Relaxed point defects in Ti4AlGe7 (I-4m2)

Each is one defect in a periodic cell, named by the atoms that it adds and removes. Nearby atoms may have rearranged, and its site needn't be the most stable one. Unless it was free, the lattice is the bulk crystal's, which may come from another functional.

One interstitial He atom (Al2Ge14HeTi8), relaxed in r2SCAN with the lattice free:
25
Lattice="3.6843 3.6634 0.0002 1.8383 -1.8293 -14.6717 -0.0028 -0.0003 -29.3443" pbc="T T T"
Ge 3.671 0.026 -39.551
Ti 1.829 -1.809 -38.747
Ge 1.831 -0.002 -36.561
Ge 3.696 1.853 -36.57
Ti 3.673 0.022 -34.484
Ge 1.83 -1.809 -33.831
Ge 3.67 1.855 -32.027
Ti 1.834 0.025 -31.591
Ge 1.83 -1.808 -29.452
Al 3.672 0.024 -29.475
Ti 3.675 1.859 -27.359
Ge 1.763 0.024 -26.887
He 3.671 0.032 -25.446
Ge 1.832 -1.807 -24.88
Ti 3.673 0.022 -23.762
Ge 1.811 0.021 -21.897
Ge 3.676 1.876 -21.89
Ti 1.831 -1.81 -19.813
Ge 3.674 0.021 -19.19
Ge 1.836 0.021 -17.355
Ti 3.672 1.85 -16.919
Al 1.831 -1.808 -14.807
Ge 3.673 0.024 -14.776
Ti 1.831 0.021 -12.686
Ge 3.743 1.855 -12.214
